Relaxed crystal structures

NiInO3 (Pnma), relaxed in HSE06:
{"group": "Pnma", "cell": {"a": 5.435, "b": 7.287, "c": 5.069}, "sites": [["Ni", "4a", 0, 0, 0], ["In", "4c", 0.0751, 0.25, 0.4778], ["O", "4c", 0.4512, 0.25, 0.6236], ["O", "8d", 0.1794, 0.5617, 0.7021]]}

Li3FeIn2O6 (C2/m), relaxed in HSE06:
{"group": "C2/m", "cell": {"a": 5.353, "b": 9.372, "c": 5.216, "beta": 108.87}, "sites": [["Li", "2a", 0, 0, 0], ["Li", "4g", 0, 0.3541, 0], ["Fe", "2d", 0, 0.5, 0.5], ["In", "4h", 0, 0.1677, 0.5], ["O", "4i", 0.2561, 0, 0.7342], ["O", "8j", 0.2307, 0.3431, 0.7323]]}

In2Cr3O8 (C2/m), relaxed in HSE06:
{"group": "C2/m", "cell": {"a": 10.547, "b": 5.889, "c": 4.938, "beta": 109.96}, "sites": [["In", "4i", 0.2775, 0, 0.8403], ["Cr", "2a", 0, 0, 0], ["Cr", "4h", 0, 0.2575, 0.5], ["O", "4i", 0.1047, 0, 0.4185], ["O", "4i", 0.4024, 0, 0.5827], ["O", "8j", 0.1167, 0.2231, 0.8996]]}

Li3FeIn2O6 (Fddd), relaxed in HSE06:
{"group": "Fddd", "origin": 1, "cell": {"a": 5.95, "b": 17.88, "c": 9.268}, "sites": [["Fe", "8a", 0, 0, 0], ["In", "16f", 0, 0.3333, 0], ["Li", "8b", 0, 0, 0.5], ["Li", "16f", 0, 0.835, 0], ["O", "16g", 0, 0, 0.22], ["O", "32h", 0.2448, 0.9196, 0.0152]]}

In2Cr3O8 (C2), relaxed in HSE06:
{"group": "C2", "cell": {"a": 10.572, "b": 5.889, "c": 4.929, "beta": 110.21}, "sites": [["In", "4c", 0.2774, 0, 0.8382], ["Cr", "2a", 0, 0.0006, 0], ["Cr", "2b", 0, 0.2708, 0.5], ["Cr", "2b", 0, 0.7548, 0.5], ["O", "4c", 0.1049, 0.0113, 0.4184], ["O", "4c", 0.4004, 0.9987, 0.5799], ["O", "4c", 0.1123, 0.2249, 0.8896], ["O", "4c", 0.1203, 0.7788, 0.9063]]}
